Relaxed surfaces of SrPd4Sn12 (Im-3)

Miller indices refer to the conventional cell with roughly a = 9.5 Å. A slab's termination, or an adsorbate's site, needn't be the most stable one. Unless it was free, the lattice is the bulk crystal's, which may come from another functional.

A (100) slab (24 Pd, 72 Sn and 6 Sr atoms), relaxed in r2SCAN+rVV10 with the first 34 atoms held:
102
Lattice="13.344 0 0 0 13.344 0 0 0 28.0948" pbc="T T F"
Sn 7.74 1.068 12.418
Sn 12.276 5.604 12.418
Sn 1.068 7.74 12.418
Sn 5.604 12.276 12.418
Sn 11.039 2.305 12.47
Sn 8.977 4.367 12.47
Sn 4.367 8.977 12.47
Sn 2.305 11.039 12.47
Pd 3.336 0 13.318
Pd 10.008 0 13.318
Pd 0 3.336 13.318
Pd 6.672 3.336 13.318
Pd 3.336 6.672 13.318
Pd 10.008 6.672 13.318
Pd 0 10.008 13.318
Pd 6.672 10.008 13.318
Sn 1.068 1.068 14.218
Sn 4.367 2.305 14.166
Sn 2.305 4.367 14.166
Sn 5.604 5.604 14.218
Sn 7.74 7.74 14.218
Sn 11.039 8.977 14.166
Sn 8.977 11.039 14.166
Sn 12.276 12.276 14.218
Sr 6.672 0 15.677
Sn 10.045 1.236 15.677
Sn 12.108 3.299 15.677
Sn 7.908 3.373 15.677
Sn 9.971 5.436 15.677
Sr 0 6.672 15.677
Sn 3.373 7.908 15.677
Sn 1.236 10.045 15.677
Sn 5.436 9.971 15.677
Sn 3.299 12.108 15.677
Sn 1.052 1.035 7.852
Sn 5.674 5.596 7.852
Sn 7.723 7.69 7.852
Sn 12.332 12.286 7.858
Sn 4.436 2.202 7.99
Sn 11.083 8.938 7.997
Sn 8.97 11.064 8.018
Sn 2.322 4.36 8.054
Pd 6.712 3.322 8.619
Pd 0.016 3.291 8.676
Pd 3.426 6.639 8.699
Pd 9.987 6.656 8.656
Pd 0.023 10.02 8.66
Pd 6.689 9.953 8.657
Pd 3.294 13.299 8.662
Pd 10.082 13.341 8.673
Sn 7.764 1.03 9.456
Sn 11.046 2.314 9.477
Sn 8.965 4.378 9.486
Sn 12.298 5.598 9.459
Sn 1.122 7.731 9.463
Sn 4.396 8.953 9.477
Sn 2.306 11.015 9.505
Sn 5.599 12.238 9.459
Sn 5.492 3.294 10.943
Sn 3.369 1.226 10.963
Sn 1.261 3.31 10.987
Sn 3.374 5.37 11
Sn 10.025 7.899 10.964
Sn 7.931 10.009 10.975
Sn 12.118 9.985 10.967
Sn 10.019 12.086 10.98
Sr 0.012 -0.001 11.167
Sr 6.671 6.674 11.177
Sn 7.563 7.633 17.004
Sn 12.374 12.387 17.026
Sn 1.169 1.175 17.059
Sn 4.296 2.339 17.088
Sn 5.434 5.534 17.053
Sn 8.99 11.076 17.13
Sn 11.177 8.851 17.171
Sn 2.267 4.514 17.296
Pd 6.754 9.976 18.01
Pd 3.374 0.043 18.1
Pd 6.589 3.349 18.088
Pd 13.336 3.379 18.1
Pd 9.856 6.744 18.121
Pd 3.304 6.784 18.137
Pd 13.301 10.11 18.16
Pd 10.084 13.224 18.215
Sn 10.98 2.342 18.612
Sn 8.95 4.358 18.671
Sn 7.749 1.105 18.801
Sn 2.322 11.066 18.755
Sn 12.189 5.688 18.876
Sn 0.931 7.738 18.927
Sn 4.364 9.096 18.873
Sn 5.74 12.355 18.914
Sn 8.962 8.928 19.535
Sn 11.091 10.966 19.609
Sr 0.067 0.138 19.993
Sr 6.439 6.537 20.002
Sn 4.821 3.116 20.072
Sn 1.682 3.173 20.157
Sn 3.108 5.606 20.57
Sn 3.461 0.667 20.774
Sn 6.518 10.212 20.835
Sn 8.707 12.588 20.781

A (110) slab (16 Pd, 48 Sn and 4 Sr atoms), relaxed in r2SCAN+rVV10 with the first 28 atoms held:
68
Lattice="8.1715 0 0 -2.7238 15.4083 0 0 0 27.6755" pbc="T T F"
Pd 4.086 0 12.067
Pd 1.362 3.852 12.067
Sr 5.448 3.852 12.067
Pd -1.362 7.704 12.067
Sr 0 11.556 12.067
Pd 4.086 11.556 12.067
Sn 0.03 1.808 13.136
Sn 4.438 7.13 13.136
Sn 2.754 9.512 13.136
Sn -1.009 14.834 13.136
Sn 0.03 5.799 13.304
Sn 2.754 13.504 13.304
Sn 4.438 1.288 14.372
Sn 2.694 3.755 14.372
Sn -1.009 8.992 14.372
Sn 5.417 11.459 14.372
Pd 6.81 1.926 15.403
Sn 6.457 4.566 15.44
Pd 4.086 5.778 15.403
Sn 1.714 6.99 15.366
Pd 1.362 9.63 15.403
Sn 1.009 12.27 15.44
Pd -1.362 13.482 15.403
Sn 4.438 14.695 15.366
Sn 2.754 0.097 16.435
Sn 1.009 2.564 16.435
Sn 5.478 7.801 16.435
Sn 3.733 10.268 16.435
Sn 1.974 4.179 7.348
Sn 5.321 0.128 7.801
Sn 4.316 13.131 7.977
Sn 1.179 6.849 8.25
Sn -0.764 10.947 8.629
Sn 4.41 3.266 8.744
Pd 3.93 5.894 8.697
Sn 3.933 8.537 8.75
Pd -1.368 13.477 8.737
Pd 6.744 2.087 8.83
Pd 1.425 9.488 8.791
Sn 0.81 0.666 8.88
Sn 0.096 4.072 9.738
Sn 6.381 6.45 9.71
Sn 2.68 11.582 9.781
Sn 0.987 14.114 9.759
Sn 5.634 9.748 10.732
Sn 2.726 1.957 10.752
Sn 6.46 0.581 10.99
Sn 2.705 5.857 11.013
Sn 5.462 13.597 11.031
Sn 1.009 8.278 11.108
Pd 1.977 4.936 17.195
Pd 4.718 12.634 17.187
Sn -0.356 6.053 17.747
Sn 5.682 2.035 17.816
Sn 0.24 9.719 17.821
Sn 2.383 13.73 17.758
Sn 4.488 4.687 17.982
Sn -0.942 12.381 17.951
Sr 0.173 0.013 18.667
Sr 2.899 7.715 18.685
Pd 3.799 0.419 18.843
Pd 6.495 8.14 18.842
Sn 2.429 2.754 19.128
Sn 5.142 10.479 19.138
Sn -0.441 3.552 19.524
Sn 2.287 11.212 19.549
Sn 5.981 5.889 20.215
Sn 0.555 13.558 20.2

A (510) slab (24 Pd, 72 Sn and 6 Sr atoms), relaxed in r2SCAN+rVV10 with the first 39 atoms held:
102
Lattice="9.4356 0 0 -4.7178 24.0562 0 0 0 26.2941" pbc="T T F"
Sn -1.511 8.613 11.192
Sn 1.511 8.613 11.192
Sn 1.459 2.219 11.401
Sn 7.977 2.219 11.401
Sn 4.718 10.054 11.427
Sr 4.718 3.701 11.697
Pd -2.359 15.729 11.697
Pd 2.359 15.729 11.697
Sn 1.459 5.183 11.994
Sn 7.977 5.183 11.994
Sn 0 21.404 11.968
Sn -3.207 22.845 12.202
Sn 3.207 22.845 12.202
Sn 4.718 0.209 12.54
Pd -2.359 20.355 12.623
Pd 2.359 20.355 12.623
Sn 4.718 16.446 12.705
Sn -1.511 17.866 13.043
Sn 1.511 17.866 13.043
Sn -1.459 11.472 13.251
Sn 1.459 11.472 13.251
Sn 4.718 19.306 13.277
Pd 2.359 0.925 13.548
Pd 7.077 0.925 13.548
Sr 4.718 12.953 13.548
Sn 4.718 6.601 13.818
Sn -1.459 14.435 13.844
Sn 1.459 14.435 13.844
Sn -1.511 8.041 14.053
Sn 1.511 8.041 14.053
Sn 4.718 9.461 14.39
Pd 2.359 5.551 14.473
Pd 7.077 5.551 14.473
Sn 0 1.642 14.556
Sn 3.207 3.062 14.893
Sn 6.229 3.062 14.893
Sn 0 4.502 15.128
Sn -1.459 20.724 15.102
Sn 1.459 20.724 15.102
Sn 0.037 14.292 7.629
Sn 2.334 12.11 8.025
Sn -2.312 12.153 8.035
Sr 0.002 9.258 8.255
Sn 0.072 2.894 8.454
Sn 6.249 4.394 8.54
Sn 3.299 4.464 8.545
Sn 3.281 9.122 8.674
Sn 6.17 9.102 8.663
Sn -0.011 22.101 8.685
Pd 7.119 1.931 8.944
Sn -2.431 15.918 8.865
Sn 2.435 16.009 8.895
Pd 2.481 1.998 8.995
Sn 0.002 5.71 9.073
Sn -3.068 23.55 9.216
Sn 3.278 23.502 9.251
Sn 4.79 0.82 9.488
Pd 2.367 6.641 9.697
Pd 7.07 6.618 9.705
Sr -0.035 18.524 9.856
Sn 0.007 12.235 10.099
Pd -2.077 21.29 10.097
Pd 2.067 21.317 10.105
Sn 3.326 13.604 10.364
Sn 6.1 13.588 10.402
Sn 3.21 18.818 10.418
Sn -3.274 18.778 10.462
Sn 0.002 15.051 10.641
Pd 2.369 11.091 10.664
Pd 7.072 11.086 10.651
Sn 4.718 7.064 10.837
Sr 4.605 22.182 15.008
Pd 2.334 10.185 15.456
Pd 7.08 10.186 15.472
Sn 1.003 23.551 15.459
Sn 4.895 15.875 15.644
Sn -1.864 23.634 15.843
Sn -1.333 17.322 15.962
Sn 1.881 17.454 16.021
Sn 0.001 11.283 16.119
Pd 2.552 14.854 16.224
Sn 4.873 18.791 16.218
Pd -2.235 14.851 16.341
Pd 7.535 1.037 16.529
Sn 3.276 12.357 16.681
Sn 6.231 12.419 16.693
Sn 0.175 14.027 16.915
Sr -0.078 8.022 17.035
Sn 6.533 5.635 17.074
Sn 3.289 8.273 17.063
Sn 2.587 5.316 17.155
Pd 2.839 20.125 17.238
Pd -2.24 19.508 17.265
Sn 6.026 8.628 17.412
Pd -4.063 23.88 17.422
Sn 2.873 1.959 17.645
Sn -0.025 2.425 17.728
Sn 5.838 2.758 17.831
Sn 0.327 19.445 17.804
Sn 2.849 22.759 18.046
Sn -4.008 21.26 18.222
Sn -0.22 5.082 18.444

A (111) slab (16 Pd, 48 Sn and 4 Sr atoms), relaxed in r2SCAN+rVV10 with the first 24 atoms held:
68
Lattice="13.344 0 0 6.672 11.5562 0 0 0 26.2953" pbc="T T F"
Sn 2.305 0.097 11.756
Sn 7.908 1.905 11.816
Sn 12.108 1.947 11.756
Sn 4.367 3.755 11.816
Sn 7.74 5.896 11.816
Sr 13.344 7.704 11.786
Sn 5.604 9.512 11.756
Sn 11.039 5.14 12.795
Sn 16.717 6.99 12.795
Sn 12.276 10.982 12.795
Pd 6.672 3.852 13.148
Pd 13.344 3.852 13.148
Pd 10.008 9.63 13.148
Pd 16.68 9.63 13.148
Sn 9.971 0.714 13.5
Sn 2.305 2.564 13.5
Sn 7.74 8.278 13.5
Sr 0 0 14.51
Sn 5.604 1.808 14.479
Sn 8.977 3.949 14.479
Sn 5.436 5.799 14.479
Sn 14.58 5.757 14.54
Sn 11.039 7.607 14.54
Sn 14.412 9.748 14.54
Sn 16.539 8.082 8.557
Sn 8.737 0.98 8.742
Sn 12.752 2.34 8.67
Sn 3.412 3.688 8.684
Sn 12.081 5.46 8.777
Sn 8.222 7.274 8.808
Sn 17.839 10.784 8.781
Sn 12.936 9.273 8.945
Sn 8.516 10.431 8.905
Pd 14.266 6.896 9.13
Sr 6.812 3.879 9.231
Pd 1.869 1.686 9.513
Sn 4.49 1.22 9.999
Sn 10.138 3.302 10.136
Sn 5.556 7.153 10.143
Pd 13.422 11.527 10.323
Pd 16.61 5.794 10.377
Pd 9.968 5.93 10.361
Pd 19.878 11.539 10.353
Sn 14.338 4.303 10.592
Sn 10.308 8.674 10.593
Sn 15.643 10.091 10.745
Sn 12.656 3.152 15.65
Sn 17.686 9.233 15.702
Sn 9.788 10.631 15.705
Pd 3.222 1.736 15.775
Pd 10.192 2.002 15.907
Sn 3.325 4.396 15.944
Pd 6.635 7.736 15.92
Pd 13.357 7.709 15.944
Sn 8.985 6.516 16.172
Sn 8.024 0.508 16.295
Pd 5.53 0.959 17.058
Sr 6.852 3.813 17.099
Sn 12.29 9.845 17.086
Sn 11.379 0.143 17.516
Sn 1.045 1.428 17.457
Sn 10.44 4.225 17.47
Sn 13.468 5.4 17.498
Sn 15.559 7.866 17.459
Sn 7.444 9.791 17.465
Sn 4.944 6.679 17.697
Pd 16.107 5.256 18.306
Sn 3.606 2.562 18.392

A (411) slab (20 Pd, 60 Sn and 5 Sr atoms), relaxed in r2SCAN+rVV10 with the first 35 atoms held:
85
Lattice="13.344 0 0 -6.672 14.1534 0 0 0 27.7249" pbc="T T F"
Sn -1.068 6.812 11.655
Sn 3.373 11.415 11.736
Pd 3.336 5.504 12.148
Pd 10.008 5.504 12.148
Sn 8.977 7.96 12.117
Sr 0 12.581 12.148
Sn 11.039 3.049 12.179
Sn 7.74 4.197 12.641
Sn -3.373 13.746 12.56
Sn -2.305 9.904 12.804
Sn 1.236 1.538 13.248
Sn 7.74 11.087 13.167
Sn 5.436 1.608 13.272
Pd 0 8.649 13.26
Pd 6.672 8.649 13.26
Sn 5.604 6.211 13.353
Sn 2.305 7.394 13.716
Sn 5.604 13.102 13.879
Sn 3.373 3.552 13.96
Sn 8.977 0.097 14.341
Sr 0 4.718 14.372
Sn 4.367 9.339 14.403
Pd -3.336 11.795 14.372
Pd 3.336 11.795 14.372
Sn 9.971 5.883 14.784
Sn 1.068 10.487 14.865
Sn 11.039 2.041 15.028
Sn 7.74 3.224 15.391
Pd 0 0.786 15.484
Pd 6.672 0.786 15.484
Sn 7.908 7.828 15.472
Sn -1.236 7.898 15.496
Sn -1.068 12.502 15.577
Sn -4.367 13.685 15.94
Sn 5.604 5.239 16.103
Sn 10.096 1.32 8.067
Sr -0.044 0.277 8.204
Sn 1.23 13.475 8.305
Sn -1.48 3.605 9.11
Sn 5.378 11.301 9.283
Sn 5.604 0.664 9.391
Sn 8.661 3.479 9.382
Sn 10.328 6.171 9.448
Sn -3.663 9.303 9.424
Sn -1.508 11.13 9.697
Sn 3.076 6.946 9.828
Pd 3.503 13.255 9.753
Pd 1.254 11.349 9.863
Pd -3.092 13.323 9.921
Sn 2.463 1.606 10.058
Sr 6.682 6.228 10.119
Sn -5.353 12.171 10.418
Pd 7.326 9.624 10.651
Sn 4.451 3.526 10.773
Pd 0.043 2.389 10.943
Sn 1.217 8.972 10.928
Pd 6.799 2.36 10.995
Sn 0.986 4.877 11.065
Sn 4.817 8.911 11.256
Sn 5.557 14.14 11.252
Sn 9.053 0.947 11.375
Sn -3.346 9.895 16.247
Sr 6.513 11.008 16.214
Sn 4.364 1.531 16.528
Sn 2.335 6.338 16.495
Pd 3.294 3.901 16.571
Pd 10.017 3.917 16.626
Sn 3.293 12.511 16.956
Sn 0.985 2.664 17.144
Sn 4.406 8.262 17.189
Pd 0.099 7.077 17.61
Sn 1.508 9.41 17.626
Pd 6.731 7.209 17.706
Sn -1.06 4.707 17.759
Sn 0.837 13.979 17.846
Sn 12.386 0.159 17.899
Sn 9.877 1.629 17.975
Sn 9.014 5.939 17.975
Sn -0.621 11.414 18.274
Pd 3.924 10.49 18.46
Sn -4.568 12.325 18.59
Sn -2.145 7.814 18.71
Pd -2.948 10.286 18.849
Sn 7.935 9.258 18.986
Sn 6.012 11.837 19.542

A (210) slab (20 Pd, 60 Sn and 5 Sr atoms), relaxed in r2SCAN+rVV10 with the first 31 atoms held:
85
Lattice="9.4356 0 0 0 21.0986 0 0 0 25.9493" pbc="T T F"
Sn 3.259 18.23 11.541
Sn 6.176 18.23 11.541
Sn 4.718 4.349 11.564
Sn 3.207 0.652 11.67
Sn 6.229 0.652 11.67
Pd 2.359 3.165 11.92
Pd 7.077 3.165 11.92
Pd 2.359 13.714 11.92
Pd 7.077 13.714 11.92
Sn 1.511 5.677 12.169
Sn 7.925 5.677 12.169
Sn 0 1.98 12.276
Sn 1.459 9.198 12.299
Sn 7.977 9.198 12.299
Sn 4.718 6.958 12.869
Sr 4.718 10.549 12.975
Sn 4.718 14.14 13.081
Sn 1.459 11.901 13.65
Sn 7.977 11.901 13.65
Sn 0 19.118 13.674
Sn 1.511 15.421 13.78
Sn 7.925 15.421 13.78
Pd 2.359 7.385 14.03
Pd 7.077 7.385 14.03
Pd 2.359 17.934 14.03
Pd 7.077 17.934 14.03
Sn 3.207 20.446 14.279
Sn 6.229 20.446 14.279
Sn 3.259 2.868 14.409
Sn 6.176 2.868 14.409
Sn 4.718 16.749 14.385
Pd 2.644 5.17 8.007
Sn 1.516 0.948 8.063
Sn 0.359 15.649 8.108
Sn 7.099 17.359 8.245
Sn 0.175 19.116 8.191
Sn 8.123 1.102 8.642
Sn 4.994 5.73 8.913
Sn 4.766 19.241 8.87
Sr 4.688 2.123 8.994
Pd 2.131 17.468 9.141
Sn 1.283 3.582 9.512
Sn 7.717 4.106 9.453
Sn 1.782 7.072 9.591
Sn 8.21 7.165 9.616
Sn 0.144 10.86 9.612
Pd 7.253 19.909 9.743
Pd 2.429 20.147 9.703
Pd 7.213 9.616 9.832
Sn 3.119 15.152 9.834
Pd 2.482 9.619 9.902
Sn 3.332 12.101 9.93
Sn 6.27 12.045 10.026
Sn 4.857 8.395 10.127
Sn 5.975 15.501 10.295
Sn 9.422 13.647 10.48
Sn 0.131 20.501 11.013
Sr 9.351 16.987 11.225
Sr 9.351 4.111 14.724
Sn 0.131 0.597 14.937
Sn 9.422 7.451 15.47
Sn 5.975 5.598 15.654
Sn 4.857 12.703 15.822
Sn 6.27 9.054 15.924
Sn 3.332 8.998 16.02
Pd 2.482 11.479 16.047
Sn 3.119 5.947 16.116
Pd 7.213 11.483 16.117
Pd 2.429 0.951 16.246
Pd 7.253 1.19 16.206
Sn 0.144 10.239 16.338
Sn 8.21 13.933 16.333
Sn 1.782 14.027 16.359
Sn 1.283 17.517 16.437
Sn 7.717 16.993 16.496
Pd 2.131 3.631 16.808
Sn 4.994 15.368 17.037
Sr 4.688 18.976 16.956
Sn 4.766 1.857 17.079
Sn 8.123 19.996 17.307
Sn 7.099 3.74 17.704
Sn 0.175 1.983 17.759
Sn 0.359 5.45 17.841
Pd 2.644 15.929 17.942
Sn 1.516 20.15 17.887

A (310) slab (16 Pd, 48 Sn and 4 Sr atoms), relaxed in r2SCAN+rVV10 with the first 23 atoms held:
68
Lattice="9.4356 0 0 -4.7178 14.919 0 0 0 27.4521" pbc="T T F"
Sn 0 14.333 11.606
Sn 1.459 4.417 11.681
Sn 7.977 4.417 11.681
Sn 4.718 9.321 11.723
Pd 2.359 0 12.695
Pd 7.077 0 12.695
Sn 4.718 5.598 13.668
Sn -1.459 10.502 13.71
Sn 1.459 10.502 13.71
Sn 0 0.586 13.785
Sn -1.511 6.998 14.079
Sn 1.511 6.998 14.079
Pd 2.359 4.476 14.187
Pd 7.077 4.476 14.187
Sr 4.718 11.935 14.187
Sn 3.207 1.953 14.295
Sn 6.229 1.953 14.295
Sn 4.718 8.365 14.59
Sn 0 3.353 14.707
Sn -1.459 13.369 14.665
Sn 1.459 13.369 14.665
Pd -2.359 8.951 15.679
Pd 2.359 8.951 15.679
Sn 0 2.266 7.858
Sn 3.307 7.76 7.976
Sn 6.129 7.76 7.976
Pd 2.421 1.302 8.247
Pd 7.015 1.302 8.247
Sn 3.251 3.812 8.324
Sn 6.185 3.812 8.324
Sn -3.224 13.735 8.296
Sn 3.224 13.735 8.296
Sr 0 8.818 8.607
Sn -3.237 10.762 8.682
Sn 3.237 10.762 8.682
Sn 4.718 0.198 8.81
Sn 0 5.013 8.811
Pd 2.313 5.952 9.622
Pd 7.123 5.952 9.622
Sn 1.498 1.566 10.714
Sn 7.938 1.566 10.714
Sn 4.718 6.531 10.668
Sn 0 11.581 10.794
Pd -2.354 10.419 11.181
Pd 2.354 10.419 11.181
Sn -3.244 12.961 11.158
Sn 3.244 12.961 11.158
Sn -1.536 7.862 11.375
Sn 1.536 7.862 11.375
Sr 4.718 2.944 11.451
Sn 0 9.803 16.486
Sn 3.259 4.562 16.688
Sn 6.177 4.562 16.688
Sn 4.718 14.579 16.653
Sr 0 5.99 16.966
Sn 3.154 1.012 17.079
Sn 6.282 1.012 17.079
Pd -2.392 13.42 17.141
Pd 2.392 13.42 17.141
Sn -3.262 10.941 17.213
Sn 3.262 10.941 17.213
Sn 0 2.432 17.457
Sn 3.301 7.42 17.575
Sn 6.135 7.42 17.575
Sn 0 12.488 17.618
Pd 2.259 3.041 18.534
Pd 7.177 3.041 18.534
Sn 4.718 2.86 19.221

A (431) slab (24 Pd, 72 Sn and 6 Sr atoms), relaxed in r2SCAN+rVV10 with the first 45 atoms held:
102
Lattice="8.1715 0 0 2.7238 27.7777 0 0 0 28.6756" pbc="T T F"
Pd 1.362 4.273 12.133
Sr 2.724 18.162 12.133
Pd 6.81 18.162 12.133
Sn 3.733 21.601 12.383
Sn 8.202 12.411 12.455
Sn 2.754 26.1 12.543
Sn 1.009 1.702 12.731
Sn 8.141 20.35 12.865
Sn 7.162 5.141 12.981
Pd 6.81 0.534 13.058
Pd 4.086 14.423 13.058
Sn 9.181 23.705 13.136
Sn 8.202 8.496 13.251
Sn 7.162 27.144 13.386
Sn 5.417 2.746 13.574
Sn 4.438 7.245 13.734
Sn 8.141 16.435 13.661
Pd 1.362 10.684 13.984
Sr 5.448 10.684 13.984
Pd 6.81 24.573 13.984
Sn 6.457 14.122 14.233
Sn 2.754 4.933 14.306
Sn 5.478 18.622 14.394
Sn 6.457 22.001 14.582
Sn 2.694 12.871 14.716
Sn 4.438 25.44 14.832
Pd 6.81 6.944 14.909
Pd 4.086 20.833 14.909
Sn 3.733 16.227 14.986
Sn 2.754 1.018 15.102
Sn 9.886 19.665 15.236
Sn 2.694 23.045 15.424
Sn 2.694 8.956 15.512
Sn 9.886 27.544 15.584
Pd 4.086 3.205 15.834
Sr 8.171 3.205 15.834
Pd 9.533 17.094 15.834
Sn 1.009 6.644 16.084
Sn 8.202 11.143 16.244
Sn 8.202 25.232 16.156
Sn 9.181 14.523 16.432
Sn 5.417 5.392 16.566
Sn 7.162 17.961 16.682
Pd 6.81 13.355 16.759
Pd 4.086 27.243 16.759
Sn 2.15 2.083 7.697
Sn 5.969 3.956 8.733
Sr 2.676 5.338 8.734
Sn 3.243 27.771 8.823
Pd 4.255 1.961 9.303
Sn 8.353 8 9.255
Sn 8.971 10.874 9.347
Sn 0.46 3.028 9.862
Sn 7.73 14.307 9.874
Sn 7.189 22.176 10.113
Sn 2.901 23.615 10.081
Pd 7.91 5.58 10.218
Pd 6.722 11.907 10.343
Pd 4.203 25.827 10.327
Sn 6.448 1.14 10.498
Sr 8.13 25.637 10.471
Sn 5.36 6.056 10.73
Sn 5.563 19.969 10.738
Sn 2.893 0.242 10.888
Sn 6.394 9.342 10.932
Sn 4.339 12.712 11.048
Pd 9.533 21.915 11.239
Pd 4.005 8.188 11.269
Sn 3.799 3.485 11.386
Sn 2.597 10.408 11.623
Sn 5.807 15.81 11.563
Sn 1.739 6.884 11.694
Sn 1.732 14.754 11.843
Sn 5.462 23.933 11.776
Sn 6.458 8.782 16.859
Sn 8.345 21.559 16.944
Sn 4.476 12.162 17.027
Sn 5.495 1.564 17.335
Sn 5.525 15.575 17.265
Sn 4.364 20.01 17.431
Sr 5.272 23.456 17.549
Pd 4.01 9.585 17.685
Pd 9.748 23.726 17.781
Sn 6.357 26.896 17.848
Sn 3.169 17.314 17.878
Sn 2.867 3.724 18.13
Sn 1.213 8.696 18.423
Pd 6.835 19.936 18.364
Sn 4.066 7.009 18.535
Sn 2.015 11.524 18.511
Pd 1.564 6.01 18.589
Sn 1.051 1.42 18.721
Sn 10.718 26.096 18.736
Sn 7.441 4.815 18.842
Sn 9.31 19.197 18.935
Sn 2.56 21.697 19.14
Sn 7.945 24.909 19.394
Pd 8.322 27.606 19.422
Pd 6.745 2.378 19.517
Sn 3.974 1.751 20.341
Sn 4.922 4.604 20.329
Sn 7.726 0.22 21.008

A (332) slab (24 Pd, 72 Sn and 6 Sr atoms), relaxed in r2SCAN+rVV10 with the first 39 atoms held:
102
Lattice="13.344 0 0 0 15.6472 0 0 0 28.5094" pbc="T T F"
Sn 7.74 6.76 12.068
Sn 12.276 11.938 12.147
Sn 8.977 15.152 12.295
Sn 4.367 4.651 12.441
Sn 3.299 13.329 12.617
Sn 12.108 2.861 12.696
Pd 3.336 10.669 12.729
Pd 10.008 10.669 12.729
Sn 7.908 2.829 12.763
Sn 3.373 8.008 12.842
Sn 2.305 1.038 13.018
Sn 11.039 6.185 13.164
Sn 7.74 9.399 13.312
Sn 12.276 14.577 13.391
Pd 0 4.979 13.735
Pd 6.672 4.979 13.735
Sr 6.672 12.802 13.735
Sn 1.068 11.027 14.079
Sn 5.604 0.559 14.158
Sn 2.305 3.772 14.306
Sn 11.039 8.919 14.452
Sn 9.971 1.95 14.629
Sn 5.436 7.128 14.707
Pd 3.336 14.936 14.741
Pd 10.008 14.936 14.741
Sn 1.236 7.097 14.774
Sn 10.045 12.275 14.853
Sn 8.977 5.306 15.03
Sn 4.367 10.453 15.175
Sn 1.068 13.666 15.323
Sn 5.604 3.197 15.402
Sr 0 1.422 15.747
Pd 0 9.246 15.747
Pd 6.672 9.246 15.747
Sn 7.74 15.295 16.091
Sn 12.276 4.826 16.17
Sn 8.977 8.039 16.318
Sn 4.367 13.186 16.464
Sn 3.299 6.217 16.64
Sr 13.086 0.177 8.021
Sn 9.942 2.918 8.032
Sn 10.968 12.637 8.281
Sn 3.147 0.663 8.442
Sn 1.433 7.791 8.965
Sn 13.008 3.338 9.073
Sn 12.687 10.112 9.177
Sn 3.375 4.136 9.287
Sn 12.311 6.192 9.364
Sn 8.466 1.123 9.687
Pd 13.271 12.712 9.757
Sr 6.711 4.438 9.898
Sn 4.871 14.685 10.1
Pd 11.206 1.694 10.274
Pd 1.759 2.251 10.294
Sn 1.946 11.117 10.494
Sn 1.722 14.558 10.472
Sn 11.337 14.673 10.507
Pd 3.196 6.475 10.631
Sn 5.433 8.037 10.555
Sn 10.223 9.1 10.595
Pd 10.044 6.513 10.701
Sn 9.258 12.232 10.685
Sn 9.882 3.917 10.848
Pd 6.935 13.354 10.938
Sn 4.389 1.894 11.113
Sn 1.052 4.95 11.283
Sn 5.751 10.81 11.3
Pd 6.678 0.629 11.62
Pd 0.004 0.642 11.686
Sr 0.023 8.415 12.108
Pd 3.3 3.536 16.773
Pd 10.028 3.558 16.779
Sn 7.901 11.408 16.755
Sn 12.185 11.466 16.769
Sn 3.369 0.863 16.886
Sn 2.256 9.483 17.142
Sr 6.634 5.704 17.323
Sn 11.006 14.718 17.314
Sn 7.698 2.45 17.358
Sn 12.252 7.49 17.512
Pd 0.085 13.677 17.763
Pd 6.701 13.579 17.885
Sn 5.439 9.185 18.187
Sn 2.202 12.153 18.296
Sn 10.105 10.17 18.477
Pd 13.035 0.744 18.551
Sn 1.23 2.983 18.585
Sn 1.14 5.89 18.704
Sn 10.756 2.002 18.843
Pd 9.872 7.531 18.759
Pd 3.335 7.647 18.805
Sn 9.657 4.905 19.095
Sn 9.181 12.965 19.08
Sn 8.255 0.081 19.197
Sn 4.801 15.219 19.192
Sn 4.24 3.484 19.282
Sn 4.99 12.042 19.297
Sn 1.823 15.045 19.355
Pd 6.229 1.787 19.504
Sn 7.525 7.978 19.859
Sn 5.08 6.357 20.409
Sn 7.061 4.107 20.487

A (310) slab (16 Pd, 48 Sn and 4 Sr atoms), relaxed in r2SCAN+rVV10 with the first 32 atoms held:
68
Lattice="9.4356 0 0 -4.7178 14.919 0 0 0 27.3352" pbc="T T F"
Sn 4.718 5.598 11.656
Sn -1.459 10.502 11.698
Sn 1.459 10.502 11.698
Sn 0 0.586 11.773
Sn -1.511 6.998 12.068
Sn 1.511 6.998 12.068
Pd 2.359 4.476 12.176
Pd 7.077 4.476 12.176
Sr 4.718 11.935 12.176
Sn 3.207 1.953 12.284
Sn 6.229 1.953 12.284
Sn 4.718 8.365 12.578
Sn 0 3.353 12.695
Sn -1.459 13.369 12.654
Sn 1.459 13.369 12.654
Pd -2.359 8.951 13.668
Pd 2.359 8.951 13.668
Sn 4.718 14.549 14.64
Sn 3.259 4.534 14.682
Sn 6.176 4.534 14.682
Sn 0 9.537 14.757
Sn 3.207 1.031 15.051
Sn 6.229 1.031 15.051
Sr 0 5.968 15.159
Pd -2.359 13.427 15.159
Pd 2.359 13.427 15.159
Sn -3.207 10.905 15.268
Sn 3.207 10.905 15.268
Sn 0 2.398 15.562
Sn 3.259 7.401 15.637
Sn 6.176 7.401 15.637
Sn 0 12.305 15.679
Pd 2.708 5.738 7.965
Sn 5.097 6.319 8.743
Sn 0.148 11.332 8.818
Sn 1.345 1.65 8.851
Sn 7.972 1.843 8.978
Sn 1.761 7.828 9.228
Pd -2.29 10.381 9.199
Sn -3.208 12.861 9.158
Sn 3.265 12.919 9.174
Sn -1.269 7.934 9.3
Pd 2.56 10.368 9.294
Sr 4.635 2.917 9.421
Sn 7.745 4.871 9.603
Sn 1.282 4.519 9.722
Sn 4.871 9.087 9.659
Sn 0.001 14.051 9.82
Pd 7.057 0.02 10.63
Pd -2.351 14.914 10.625
Pd 2.367 2.989 16.711
Pd 7.057 2.964 16.705
Sn 4.719 3.852 17.515
Sn -3.435 13.384 17.613
Sn 0.153 8.816 17.677
Sn 3.028 13.032 17.732
Sr 4.635 0.067 17.914
Pd -2.158 7.535 18.041
Sn 3.448 9.969 18.035
Pd 2.427 7.522 18.136
Sn -2.957 10.075 18.107
Sn -1.453 4.984 18.161
Sn 1.51 5.042 18.177
Sn 7.972 1.141 18.357
Sn 1.345 1.334 18.485
Sn 4.866 6.571 18.517
Sn 0.38 11.584 18.593
Pd -2.01 12.165 19.37
